Relaxed structures from a DFT study of SH on Te's site in free-standing monolayer 2H-MoTe2

They can include metastable forms and reference structures, such as a clean host or a free molecule. Learned potentials proposed many of the starting structures, and made any amorphous part.

A slab (HMo36STe71, charge -1), relaxed in HSE06:
109
Lattice="21.0747 0 0 -10.5374 18.2512 0 0 0 20" pbc="T T F"
Te -0.11 2.173 8.042
Te -5.177 17.168 8.209
Te 3.47 1.998 8.318
Te 7.006 2.002 8.32
Te 10.526 2.028 8.311
Te 14.029 2.035 8.313
Te 17.519 2.054 8.266
Te 1.733 5.097 8.253
Te 5.246 5.057 8.295
Te 8.756 5.064 8.329
Te 12.268 5.08 8.32
Te 15.773 5.096 8.292
Te -1.803 5.15 8.261
Te -3.529 8.145 8.303
Te -0.006 8.142 8.286
Te 3.504 8.105 8.32
Te 7.013 8.107 8.32
Te 10.521 8.122 8.324
Te 14.032 8.127 8.32
Te 5.266 11.146 8.32
Te -5.258 11.152 8.309
Te -1.741 11.156 8.311
Te 1.764 11.156 8.313
Te 8.774 11.161 8.333
Te 12.301 11.169 8.333
Te -6.976 14.178 8.279
Te -3.481 14.173 8.327
Te 0.02 14.188 8.307
Te 3.519 14.194 8.324
Te 7.005 14.186 8.288
Te 10.537 14.203 8.318
Te -1.725 17.225 8.318
Te 1.764 17.235 8.312
Te 5.266 17.239 8.292
Te 8.797 17.248 8.31
Te -8.81 17.258 8.376
Mo -0.098 0.366 10.018
H 1.537 1.251 9.956
Mo -1.751 3.095 10.007
Mo 1.549 3.062 10.018
Mo 10.557 0.007 10.102
Mo 14.057 -0.002 10.092
Mo 17.545 0.036 10.058
Mo 5.244 3.048 10.081
Mo 8.766 3.022 10.102
Mo 12.273 3.048 10.101
Mo 15.795 3.074 10.076
Mo 3.48 6.049 10.084
Mo -0.018 6.108 10.055
Mo 6.983 6.077 10.103
Mo 10.516 6.092 10.108
Mo 14.033 6.093 10.099
Mo 17.529 6.114 10.078
Mo -5.275 9.136 10.103
Mo -1.753 9.128 10.092
Mo 1.741 9.125 10.095
Mo 5.261 9.117 10.106
Mo 8.763 9.122 10.112
Mo 12.282 9.132 10.11
Mo -3.497 12.139 10.104
Mo -6.983 12.174 10.106
Mo 0.013 12.168 10.103
Mo 3.514 12.159 10.106
Mo 7.003 12.181 10.108
Mo 10.537 12.173 10.108
Mo -8.705 15.115 10.091
Mo -5.241 15.211 10.095
Mo -1.718 15.195 10.102
Mo 1.759 15.208 10.103
Mo 5.281 15.221 10.096
Mo 8.732 15.17 10.09
Mo -6.801 18.133 10.063
Mo -3.511 18.201 10.092
S -0.135 2.204 11.526
Te -8.841 17.314 11.736
Te 3.403 2.002 11.786
Te 17.593 2.067 11.828
Te -1.774 5.08 11.834
Te 8.83 17.312 11.807
Te 6.984 2.002 11.865
Te 10.527 2.028 11.894
Te 14.055 2.038 11.869
Te 1.696 5.033 11.856
Te 5.225 5.042 11.886
Te 8.75 5.059 11.881
Te 12.277 5.076 11.887
Te 15.795 5.083 11.878
Te -3.517 8.12 11.88
Te -0.008 8.101 11.876
Te 3.491 8.083 11.872
Te 7.007 8.1 11.896
Te 10.523 8.119 11.897
Te 14.04 8.119 11.889
Te -5.256 11.15 11.901
Te -1.74 11.144 11.89
Te 1.76 11.145 11.891
Te 5.264 11.146 11.895
Te 8.774 11.166 11.888
Te 12.303 11.173 11.885
Te -6.982 14.194 11.916
Te -3.488 14.179 11.875
Te 0.02 14.188 11.899
Te 3.525 14.201 11.881
Te 7.012 14.205 11.91
Te 10.538 14.224 11.877
Te -1.734 17.23 11.881
Te 1.774 17.24 11.887
Te 5.297 17.262 11.872
Te -5.205 17.187 11.958

A slab (HMo36STe71, charge -2, net moment 1 μB), relaxed in r2SCAN+rVV10:
109
Lattice="21.2375 0 0 -10.6187 18.3922 0 0 0 20" pbc="T T F"
Te -0.164 2.144 8.008
Te -5.228 17.323 8.237
Te 7.098 2.014 8.321
Te 10.623 2.035 8.34
Te 14.136 2.039 8.34
Te 17.635 2.052 8.291
Te 1.78 5.113 8.325
Te 5.305 5.104 8.332
Te 15.899 5.126 8.323
Te -1.811 5.162 8.29
Te -3.549 8.198 8.339
Te 0.002 8.189 8.316
Te 3.54 8.192 8.324
Te -5.302 11.244 8.34
Te -1.757 11.24 8.341
Te 5.309 11.239 8.348
Te -7.049 14.306 8.322
Te 0.018 14.296 8.336
Te 7.067 14.294 8.325
Te 10.62 14.305 8.327
Te 1.778 17.359 8.34
Te 5.3 17.361 8.314
Te 8.857 17.359 8.331
Te 3.502 2.058 8.379
Te 8.839 5.094 8.365
Te 12.372 5.113 8.355
Te 7.07 8.172 8.364
Te 10.606 8.181 8.357
Te 14.146 8.188 8.355
Te 1.776 11.239 8.35
Te 8.844 11.247 8.364
Te 12.395 11.255 8.366
Te -3.516 14.289 8.354
Te 3.546 14.3 8.352
Te -8.886 17.397 8.382
Te -1.742 17.358 8.354
Mo -0.118 0.355 10.037
H 1.499 1.186 9.978
Mo 1.413 3.001 10.037
Mo -1.775 3.071 10.038
Mo 10.647 0 10.14
Mo 17.67 0.015 10.088
Mo 8.856 3.025 10.141
Mo 5.39 3.07 10.121
Mo 12.378 3.06 10.14
Mo 15.906 3.086 10.114
Mo -0.026 6.144 10.087
Mo 7.064 6.12 10.144
Mo 10.61 6.136 10.149
Mo 14.151 6.135 10.138
Mo 17.669 6.143 10.114
Mo 3.567 6.176 10.123
Mo -5.311 9.21 10.14
Mo -1.759 9.197 10.128
Mo 1.767 9.185 10.131
Mo 5.286 9.205 10.145
Mo 12.379 9.201 10.149
Mo -3.527 12.239 10.14
Mo -7.042 12.277 10.141
Mo 0.007 12.264 10.139
Mo 3.546 12.257 10.143
Mo 7.058 12.275 10.146
Mo 10.618 12.279 10.144
Mo -5.284 15.345 10.127
Mo -1.736 15.308 10.138
Mo 1.772 15.32 10.139
Mo 5.321 15.336 10.131
Mo 8.832 15.27 10.123
Mo 12.413 15.25 10.12
Mo -6.879 18.272 10.091
Mo -3.541 18.36 10.128
Mo 3.547 18.38 10.128
Mo 8.842 9.199 10.151
S -0.192 2.162 11.615
Te 3.426 2.058 11.781
Te 1.739 5.043 11.847
Te 8.896 17.43 11.841
Te -8.923 17.462 11.779
Te 7.075 2.01 11.94
Te 10.624 2.033 11.942
Te 14.165 2.04 11.917
Te 17.715 2.062 11.869
Te -1.779 5.089 11.869
Te 5.282 5.089 11.929
Te 8.834 5.088 11.926
Te 12.382 5.108 11.932
Te 15.924 5.112 11.923
Te -0.001 8.145 11.915
Te -3.536 8.174 11.917
Te 3.525 8.171 11.944
Te 7.063 8.167 11.932
Te 10.609 8.179 11.944
Te 14.155 8.181 11.932
Te -5.299 11.243 11.942
Te -1.756 11.228 11.931
Te 1.772 11.228 11.927
Te 5.306 11.24 11.944
Te 8.845 11.255 11.932
Te 12.398 11.262 11.926
Te -7.057 14.328 11.939
Te -3.525 14.297 11.917
Te 0.016 14.296 11.942
Te 3.553 14.309 11.925
Te 7.076 14.317 11.944
Te 10.622 14.332 11.934
Te -1.753 17.362 11.917
Te 1.789 17.364 11.932
Te 5.337 17.386 11.918
Te -5.264 17.344 11.992

A slab (HMo36STe71, charge -2, net moment 1 μB), relaxed in r2SCAN+rVV10:
109
Lattice="21.2375 0 0 -10.6187 18.3922 0 0 0 20" pbc="T T F"
Te -0.092 2.098 8.023
Te 7.131 2.022 8.299
Te 14.16 2.039 8.346
Te 17.677 2.049 8.3
Te 3.564 2.128 8.319
Te -1.784 5.125 8.3
Te 15.92 5.114 8.335
Te -3.534 8.177 8.346
Te 0.009 8.184 8.33
Te 3.539 8.223 8.308
Te -1.765 11.241 8.348
Te -7.032 14.271 8.297
Te 0.002 14.305 8.347
Te 7.037 14.282 8.306
Te -8.908 17.307 8.319
Te -5.341 17.389 8.347
Te 1.771 17.367 8.348
Te 5.307 17.359 8.33
Te 10.634 2.04 8.358
Te 1.794 5.101 8.354
Te 5.306 5.119 8.371
Te 8.851 5.104 8.365
Te 12.387 5.11 8.36
Te 7.07 8.18 8.368
Te 10.611 8.18 8.371
Te 14.157 8.176 8.359
Te -5.298 11.23 8.358
Te 1.765 11.248 8.355
Te 5.302 11.245 8.362
Te 8.84 11.247 8.367
Te 12.395 11.242 8.365
Te -3.533 14.306 8.353
Te 3.531 14.306 8.355
Te 10.61 14.306 8.373
Te -1.768 17.366 8.353
Te 8.871 17.355 8.356
Mo -0.028 0.302 10.044
H 1.73 1.048 10.002
Mo 1.493 2.945 10.043
Mo 3.48 0.035 10.088
Mo 7.086 0.019 10.133
Mo 17.686 0.025 10.096
Mo -1.708 3.03 10.052
Mo 5.437 3.027 10.128
Mo 8.855 3.041 10.148
Mo 12.404 3.062 10.147
Mo 15.937 3.074 10.123
Mo -0.026 6.13 10.096
Mo 14.164 6.128 10.146
Mo 17.696 6.12 10.123
Mo 3.549 6.246 10.131
Mo -5.298 9.185 10.147
Mo -1.759 9.194 10.135
Mo 1.779 9.196 10.138
Mo -7.054 12.27 10.148
Mo -3.528 12.257 10.145
Mo -0.004 12.268 10.145
Mo 3.531 12.268 10.149
Mo -8.746 15.236 10.128
Mo -5.321 15.311 10.133
Mo -1.76 15.322 10.143
Mo 1.763 15.329 10.145
Mo 5.314 15.32 10.138
Mo 8.751 15.263 10.132
Mo 0.01 18.386 10.145
Mo 3.548 18.385 10.135
Mo 7.091 6.137 10.151
Mo 10.622 6.128 10.156
Mo 5.279 9.205 10.152
Mo 8.836 9.205 10.158
Mo 12.394 9.196 10.156
Mo 10.62 12.249 10.151
Mo 7.058 12.284 10.152
S -0.108 2.108 11.619
Te 1.754 5.034 11.834
Te 8.909 17.424 11.833
Te 10.634 2.037 11.937
Te 14.186 2.038 11.926
Te 3.483 2.122 11.851
Te 17.752 2.055 11.882
Te -1.752 5.057 11.882
Te 5.285 5.103 11.904
Te 8.846 5.097 11.94
Te 12.396 5.105 11.941
Te 15.943 5.101 11.929
Te 0.006 8.142 11.916
Te -3.521 8.154 11.926
Te 7.063 8.176 11.942
Te 10.613 8.178 11.943
Te 14.166 8.17 11.942
Te -5.295 11.23 11.937
Te -1.764 11.231 11.936
Te 1.76 11.238 11.934
Te 5.299 11.246 11.943
Te 12.398 11.25 11.94
Te 8.84 11.255 11.943
Te -3.541 14.315 11.928
Te 0 14.306 11.942
Te 3.537 14.315 11.934
Te 10.613 14.331 11.902
Te -8.944 17.38 11.851
Te -5.377 17.41 11.887
Te -1.779 17.369 11.928
Te 1.781 17.371 11.936
Te 5.342 17.382 11.916
Te 7.107 2.017 11.975
Te 3.524 8.204 11.976
Te -7.04 14.294 11.977
Te 7.045 14.305 11.977

A slab (HMo36STe71, charge -2, net moment 3 μB), relaxed in r2SCAN+rVV10:
109
Lattice="21.2375 0 0 -10.6187 18.3922 0 0 0 20" pbc="T T F"
Te -0.163 2.14 8.015
Te -5.237 17.33 8.235
Te 7.097 2.017 8.314
Te 10.621 2.037 8.336
Te 14.134 2.041 8.335
Te 17.633 2.052 8.288
Te 1.781 5.119 8.32
Te 5.306 5.108 8.327
Te 15.899 5.126 8.321
Te -1.811 5.162 8.287
Te -3.55 8.198 8.334
Te 0 8.191 8.311
Te 3.539 8.196 8.318
Te -5.303 11.244 8.335
Te -1.76 11.242 8.335
Te 1.773 11.241 8.345
Te 5.306 11.242 8.344
Te -7.05 14.306 8.315
Te -3.521 14.292 8.348
Te 0.013 14.299 8.331
Te 3.542 14.303 8.347
Te 7.062 14.295 8.32
Te 10.617 14.307 8.325
Te -1.747 17.362 8.349
Te 1.775 17.362 8.336
Te 5.297 17.363 8.313
Te 8.85 17.356 8.324
Te 3.5 2.069 8.377
Te 8.838 5.096 8.361
Te 12.37 5.114 8.351
Te 7.068 8.175 8.359
Te 10.605 8.182 8.352
Te 14.144 8.188 8.35
Te 8.842 11.249 8.359
Te 12.394 11.256 8.36
Te -8.89 17.395 8.378
Mo -0.125 0.338 10.037
H 1.492 1.189 9.975
Mo 1.419 3.011 10.036
Mo 19.458 3.073 10.034
Mo 10.643 0.002 10.135
Mo 17.671 0.015 10.085
Mo 8.854 3.027 10.137
Mo 5.394 3.074 10.117
Mo 12.377 3.061 10.136
Mo 15.904 3.084 10.111
Mo -0.028 6.147 10.083
Mo 7.064 6.124 10.139
Mo 10.608 6.138 10.144
Mo 14.15 6.136 10.134
Mo 17.669 6.144 10.11
Mo 3.568 6.181 10.118
Mo -5.312 9.21 10.135
Mo -1.761 9.199 10.123
Mo 1.766 9.188 10.126
Mo 5.283 9.208 10.14
Mo 8.841 9.201 10.146
Mo 12.377 9.202 10.144
Mo -3.53 12.242 10.134
Mo -7.043 12.278 10.136
Mo 0.003 12.266 10.134
Mo 3.542 12.26 10.138
Mo 7.056 12.277 10.141
Mo 10.617 12.279 10.139
Mo -5.289 15.348 10.122
Mo -1.741 15.311 10.132
Mo 1.768 15.323 10.135
Mo 5.317 15.336 10.128
Mo 8.825 15.272 10.119
Mo 12.416 15.251 10.116
Mo -6.889 18.284 10.087
Mo -3.545 18.365 10.123
Mo 3.543 18.383 10.125
S -0.191 2.157 11.598
Te 3.426 2.068 11.778
Te 1.741 5.051 11.845
Te 8.89 17.424 11.843
Te -8.925 17.459 11.778
Te 7.074 2.013 11.938
Te 10.622 2.035 11.938
Te 14.162 2.042 11.915
Te 17.712 2.063 11.866
Te -1.779 5.09 11.865
Te 5.283 5.094 11.924
Te 8.833 5.091 11.922
Te 12.38 5.11 11.928
Te 15.923 5.113 11.918
Te -0.003 8.148 11.91
Te -3.537 8.175 11.913
Te 3.524 8.176 11.939
Te 7.061 8.171 11.927
Te 10.607 8.181 11.94
Te 14.154 8.182 11.927
Te -5.3 11.244 11.937
Te -1.759 11.23 11.926
Te 1.768 11.23 11.921
Te 5.303 11.243 11.938
Te 8.843 11.256 11.927
Te 12.397 11.263 11.921
Te -7.057 14.327 11.935
Te -3.53 14.3 11.911
Te 0.011 14.299 11.936
Te 3.548 14.311 11.922
Te 7.072 14.318 11.94
Te 10.62 14.333 11.927
Te -1.759 17.365 11.912
Te 1.785 17.366 11.928
Te 5.333 17.387 11.913
Te -5.271 17.35 11.985

A slab (HMo36STe71, charge -2, net moment 3 μB), relaxed in HSE06:
109
Lattice="21.0747 0 0 -10.5374 18.2512 0 0 0 20" pbc="T T F"
Te -0.17 2.127 8.024
Te -5.183 17.188 8.232
Te 7.063 1.985 8.297
Te 10.544 2.019 8.336
Te 14.021 2.025 8.333
Te 17.486 2.04 8.283
Te -1.804 5.131 8.284
Te 1.754 5.092 8.315
Te 5.255 5.064 8.346
Te 12.274 5.077 8.346
Te 15.771 5.092 8.319
Te -3.523 8.139 8.336
Te -0.001 8.136 8.315
Te 3.51 8.147 8.307
Te 14.036 8.127 8.347
Te -5.255 11.153 8.338
Te -1.743 11.157 8.336
Te 1.76 11.158 8.345
Te 5.268 11.154 8.349
Te -6.968 14.184 8.298
Te 0.018 14.185 8.333
Te 3.511 14.19 8.344
Te 6.994 14.18 8.305
Te 10.537 14.21 8.345
Te -1.725 17.221 8.35
Te 1.76 17.225 8.334
Te 5.247 17.227 8.312
Te 8.761 17.228 8.313
Te 3.472 2.05 8.39
Te 8.769 5.053 8.358
Te 7.013 8.111 8.352
Te 10.523 8.121 8.357
Te 8.777 11.164 8.352
Te 12.304 11.173 8.359
Te -3.482 14.177 8.351
Te -8.82 17.261 8.39
Mo -0.144 0.328 10.029
H 1.463 1.182 9.966
Mo 1.399 3.001 10.03
Mo 19.288 3.06 10.025
Mo 10.566 -0.001 10.128
Mo 17.523 0.021 10.075
Mo 5.39 3.009 10.109
Mo 8.791 2.998 10.128
Mo 12.283 3.042 10.127
Mo 15.776 3.064 10.1
Mo -0.038 6.108 10.078
Mo 7.016 6.083 10.13
Mo 10.527 6.084 10.135
Mo 14.035 6.093 10.125
Mo 17.529 6.1 10.102
Mo 3.511 6.166 10.11
Mo -5.273 9.136 10.13
Mo -1.747 9.134 10.119
Mo 1.756 9.125 10.121
Mo 5.246 9.13 10.132
Mo 8.764 9.136 10.137
Mo 12.289 9.136 10.136
Mo -3.495 12.144 10.131
Mo -6.98 12.182 10.13
Mo 0.006 12.17 10.13
Mo 3.513 12.168 10.132
Mo 7.011 12.185 10.131
Mo 10.535 12.176 10.13
Mo -8.691 15.121 10.109
Mo -5.235 15.219 10.117
Mo -1.719 15.189 10.128
Mo 1.758 15.204 10.129
Mo 5.27 15.211 10.118
Mo 8.709 15.17 10.108
Mo -6.815 18.13 10.081
Mo -3.504 18.218 10.117
Mo 3.51 18.241 10.116
S -0.204 2.145 11.577
Te 3.401 2.051 11.75
Te -8.857 17.322 11.749
Te 17.565 2.051 11.85
Te 1.716 5.024 11.836
Te 8.799 17.295 11.835
Te 7.041 1.983 11.94
Te 10.546 2.018 11.922
Te 14.05 2.027 11.898
Te 8.764 5.048 11.905
Te -1.774 5.055 11.852
Te 5.235 5.051 11.888
Te 12.284 5.072 11.914
Te 15.794 5.076 11.901
Te -3.51 8.112 11.9
Te -0.003 8.092 11.897
Te 3.497 8.126 11.937
Te 7.008 8.106 11.915
Te 10.524 8.12 11.916
Te 14.043 8.12 11.915
Te -1.742 11.144 11.918
Te 1.757 11.147 11.912
Te -5.255 11.152 11.924
Te 5.268 11.155 11.917
Te 8.778 11.172 11.915
Te 12.304 11.18 11.906
Te -6.977 14.205 11.941
Te -3.491 14.185 11.901
Te 0.018 14.187 11.926
Te 3.519 14.2 11.91
Te 7.005 14.203 11.935
Te 10.537 14.234 11.887
Te -1.736 17.226 11.9
Te 1.772 17.232 11.916
Te 5.284 17.251 11.894
Te -5.217 17.209 11.976

A slab (HMo36STe71, charge +1), relaxed in HSE06:
109
Lattice="21.0747 0 0 -10.5374 18.2512 0 0 0 20" pbc="T T F"
Te -0.027 2.043 8.104
Te 3.534 2.056 8.237
Te -8.796 17.204 8.237
Te 7.025 2.038 8.299
Te 10.533 2.036 8.307
Te 14.043 2.035 8.303
Te 17.55 2.035 8.267
Te -1.769 5.076 8.265
Te 1.75 5.055 8.269
Te 5.27 5.082 8.29
Te 8.778 5.077 8.313
Te 12.286 5.076 8.313
Te 15.794 5.076 8.29
Te -3.523 8.114 8.301
Te -0.006 8.116 8.286
Te 3.506 8.108 8.307
Te 7.022 8.118 8.312
Te 10.531 8.115 8.312
Te 14.041 8.114 8.312
Te -5.279 11.153 8.305
Te -1.766 11.157 8.308
Te 1.751 11.157 8.308
Te 5.265 11.156 8.311
Te 8.774 11.154 8.312
Te 12.285 11.152 8.312
Te -7.034 14.19 8.298
Te -3.526 14.202 8.306
Te -0.009 14.201 8.304
Te 3.507 14.199 8.309
Te 7.025 14.204 8.308
Te 10.527 14.188 8.291
Te -5.288 17.248 8.281
Te -1.768 17.246 8.307
Te 1.749 17.245 8.31
Te 5.262 17.24 8.288
Te 8.79 17.25 8.271
Mo 0.016 0.103 10.02
H 1.766 1.008 9.973
Mo -1.692 3.005 10.015
Mo 1.675 2.976 10.02
Mo 3.469 0.025 10.05
Mo 6.992 0.012 10.084
Mo 10.526 0.013 10.095
Mo 14.058 0.008 10.088
Mo 17.576 0.015 10.057
Mo 8.773 3.046 10.096
Mo 12.29 3.047 10.097
Mo 5.249 3.052 10.075
Mo 15.817 3.053 10.078
Mo -0.006 6.064 10.055
Mo 3.497 6.054 10.078
Mo 7.012 6.085 10.096
Mo 10.532 6.091 10.103
Mo 14.051 6.083 10.096
Mo 17.558 6.069 10.076
Mo -1.759 9.115 10.086
Mo 1.743 9.116 10.087
Mo 5.261 9.123 10.098
Mo 8.778 9.128 10.103
Mo 12.285 9.127 10.102
Mo 15.8 9.127 10.096
Mo -3.529 12.171 10.093
Mo -0.009 12.173 10.093
Mo 3.509 12.169 10.097
Mo 7.024 12.175 10.098
Mo 10.53 12.177 10.096
Mo 14.042 12.172 10.095
Mo -5.295 15.231 10.083
Mo -1.768 15.216 10.092
Mo 1.748 15.214 10.094
Mo 5.27 15.226 10.089
Mo 8.799 15.237 10.08
Mo 12.275 15.221 10.076
S -0.037 2.05 11.456
Te 17.617 2.042 11.836
Te -1.741 5.016 11.835
Te 1.72 5 11.837
Te 8.824 17.304 11.838
Te 7.002 2.036 11.873
Te 10.532 2.034 11.887
Te 14.065 2.036 11.874
Te 3.469 2.054 11.86
Te 5.251 5.068 11.878
Te 8.771 5.073 11.886
Te 12.293 5.073 11.887
Te 15.814 5.066 11.879
Te -3.511 8.095 11.872
Te -0.007 8.082 11.867
Te 3.494 8.089 11.871
Te 7.016 8.113 11.888
Te 10.532 8.115 11.896
Te 14.048 8.111 11.886
Te -1.765 11.149 11.875
Te 1.747 11.148 11.878
Te -5.277 11.155 11.886
Te 5.263 11.156 11.886
Te 8.776 11.161 11.889
Te 12.286 11.16 11.886
Te -7.043 14.211 11.872
Te -3.533 14.208 11.873
Te -0.011 14.201 11.882
Te 3.512 14.205 11.879
Te 7.035 14.222 11.872
Te 10.53 14.211 11.879
Te -1.779 17.248 11.874
Te 1.756 17.247 11.877
Te -8.825 17.262 11.861
Te -5.317 17.264 11.863
Te 5.291 17.258 11.869

A slab (HMo36STe71, net moment 1 μB), relaxed in HSE06:
109
Lattice="21.0747 0 0 -10.5374 18.2512 0 0 0 20" pbc="T T F"
Te -0.107 2.093 8.062
Te 17.505 2.047 8.244
Te -1.798 5.115 8.243
Te 1.728 5.059 8.24
Te -5.162 17.179 8.184
Te 8.779 17.272 8.24
Te 3.485 1.995 8.298
Te 7.016 2.01 8.293
Te 10.527 2.033 8.287
Te 14.021 2.04 8.284
Te 5.249 5.057 8.271
Te 8.758 5.07 8.304
Te 12.266 5.085 8.295
Te 15.769 5.095 8.269
Te -3.535 8.136 8.284
Te -0.008 8.124 8.266
Te 3.503 8.095 8.299
Te 7.014 8.113 8.297
Te 10.519 8.126 8.295
Te 14.026 8.133 8.295
Te -5.275 11.166 8.287
Te -1.748 11.152 8.29
Te 1.765 11.151 8.293
Te 5.273 11.155 8.296
Te 8.778 11.168 8.297
Te 12.284 11.179 8.304
Te -7.011 14.217 8.293
Te -3.484 14.175 8.296
Te 0.021 14.187 8.285
Te 3.523 14.195 8.293
Te 7.039 14.217 8.3
Te 10.541 14.225 8.272
Te -1.721 17.228 8.296
Te 1.765 17.236 8.29
Te 5.258 17.244 8.266
Te -8.763 17.282 8.299
H 1.524 1.152 9.944
Mo 17.558 0.023 10.036
Mo -0.07 0.199 10.004
Mo -1.756 3.046 9.987
Mo 1.552 3.008 10.003
Mo -0.019 6.082 10.035
Mo -6.802 18.127 10.043
Mo 10.56 0.011 10.079
Mo 14.059 0.009 10.069
Mo 5.256 3.048 10.06
Mo 8.77 3.029 10.079
Mo 12.272 3.053 10.078
Mo 15.784 3.07 10.055
Mo 3.477 6.033 10.062
Mo 6.986 6.082 10.079
Mo 10.515 6.1 10.084
Mo 14.03 6.099 10.075
Mo 17.53 6.094 10.055
Mo -1.756 9.119 10.069
Mo 1.74 9.114 10.072
Mo 5.262 9.122 10.082
Mo 8.77 9.136 10.086
Mo 12.271 9.142 10.085
Mo 15.789 9.144 10.078
Mo -3.508 12.148 10.079
Mo -7.016 12.189 10.08
Mo 0.011 12.165 10.079
Mo 3.521 12.166 10.082
Mo 7.028 12.18 10.083
Mo 10.523 12.208 10.08
Mo -8.789 15.222 10.061
Mo -5.232 15.228 10.07
Mo -1.724 15.194 10.079
Mo 1.767 15.206 10.079
Mo 5.274 15.234 10.073
Mo 8.811 15.271 10.063
Mo -3.506 18.215 10.07
S -0.136 2.11 11.465
Te 3.423 1.998 11.772
Te 6.995 2.01 11.849
Te 17.576 2.058 11.81
Te -1.772 5.048 11.81
Te 1.693 5.001 11.833
Te 3.492 8.076 11.847
Te -7.021 14.235 11.849
Te 7.049 14.237 11.848
Te -8.796 17.335 11.772
Te 8.812 17.332 11.834
Te 10.528 2.033 11.872
Te 14.046 2.043 11.853
Te 5.23 5.044 11.865
Te 8.752 5.066 11.86
Te 12.275 5.082 11.865
Te 15.79 5.083 11.856
Te -3.524 8.113 11.852
Te -0.011 8.086 11.852
Te 7.009 8.108 11.871
Te 10.521 8.125 11.877
Te 14.033 8.127 11.865
Te -1.747 11.141 11.863
Te 1.762 11.141 11.863
Te -5.274 11.164 11.873
Te 5.272 11.155 11.87
Te 8.779 11.174 11.871
Te 12.285 11.185 11.861
Te -3.491 14.181 11.857
Te 0.02 14.187 11.873
Te 3.529 14.202 11.864
Te 10.543 14.247 11.866
Te -5.188 17.195 11.938
Te -1.73 17.232 11.857
Te 1.775 17.241 11.863
Te 5.289 17.265 11.853

A slab (HMo36STe71, net moment 1 μB), relaxed in HSE06:
109
Lattice="21.0747 0 0 -10.5374 18.2512 0 0 0 20" pbc="T T F"
Te -0.098 2.084 8.061
Te 17.514 2.038 8.242
Te -1.789 5.106 8.243
Te 1.737 5.051 8.237
Te -5.153 17.17 8.184
Te 8.787 17.263 8.238
Te 3.494 1.986 8.297
Te 7.025 2.002 8.292
Te 10.535 2.024 8.287
Te 14.03 2.032 8.284
Te 5.257 5.048 8.27
Te 8.766 5.061 8.302
Te 12.275 5.077 8.294
Te 15.778 5.086 8.268
Te -3.525 8.127 8.283
Te 0 8.115 8.265
Te 3.512 8.086 8.297
Te 7.023 8.105 8.294
Te 10.528 8.117 8.294
Te 14.035 8.125 8.294
Te -1.74 11.144 8.29
Te 1.773 11.143 8.291
Te 5.281 11.146 8.294
Te -5.266 11.157 8.287
Te 8.786 11.159 8.295
Te 12.294 11.171 8.302
Te -7.002 14.209 8.293
Te -3.476 14.167 8.297
Te 0.028 14.179 8.286
Te 3.53 14.186 8.292
Te 7.046 14.209 8.297
Te 10.55 14.216 8.27
Te -1.713 17.22 8.297
Te 1.773 17.228 8.289
Te 5.266 17.235 8.265
Te -8.754 17.274 8.296
H 1.529 1.145 9.946
Mo 17.567 0.014 10.034
Mo -0.063 0.189 10.001
Mo -1.747 3.036 9.987
Mo 1.561 3.001 10.001
Mo -0.009 6.073 10.034
Mo -6.795 18.118 10.043
Mo 10.568 0.003 10.079
Mo 14.067 0 10.069
Mo 5.265 3.04 10.06
Mo 8.778 3.021 10.079
Mo 12.281 3.045 10.077
Mo 15.794 3.061 10.054
Mo 3.485 6.024 10.061
Mo 6.995 6.074 10.078
Mo 10.524 6.091 10.083
Mo 14.039 6.09 10.074
Mo 17.54 6.086 10.055
Mo -1.748 9.11 10.069
Mo 1.749 9.106 10.071
Mo 5.271 9.114 10.08
Mo 8.778 9.128 10.084
Mo 12.28 9.134 10.083
Mo 15.798 9.135 10.078
Mo -3.499 12.14 10.08
Mo -7.008 12.18 10.079
Mo 0.019 12.157 10.079
Mo 3.529 12.157 10.08
Mo 7.036 12.172 10.08
Mo 10.531 12.199 10.078
Mo -8.781 15.214 10.06
Mo -5.223 15.22 10.071
Mo -1.716 15.186 10.079
Mo 1.775 15.199 10.079
Mo 5.282 15.226 10.071
Mo 8.819 15.262 10.061
Mo -3.499 18.207 10.071
S -0.127 2.101 11.463
Te 3.432 1.99 11.769
Te 7.004 2.003 11.849
Te 17.586 2.049 11.81
Te -1.763 5.039 11.809
Te 1.702 4.992 11.832
Te 3.501 8.067 11.845
Te -7.014 14.227 11.848
Te 7.057 14.228 11.845
Te -8.789 17.326 11.77
Te 8.821 17.322 11.832
Te 10.537 2.025 11.872
Te 14.055 2.034 11.852
Te 5.239 5.037 11.864
Te 8.761 5.059 11.859
Te 12.284 5.074 11.864
Te 15.799 5.074 11.856
Te -3.515 8.104 11.852
Te -0.002 8.077 11.851
Te 7.018 8.1 11.868
Te 10.529 8.117 11.874
Te 14.041 8.118 11.864
Te -1.739 11.132 11.863
Te 1.771 11.133 11.863
Te 5.281 11.146 11.868
Te -5.266 11.155 11.872
Te 8.788 11.166 11.868
Te 12.293 11.177 11.86
Te -3.484 14.173 11.858
Te 0.028 14.179 11.873
Te 3.537 14.193 11.862
Te 10.551 14.238 11.864
Te -5.182 17.187 11.939
Te -1.722 17.224 11.857
Te 1.783 17.233 11.863
Te 5.297 17.256 11.851
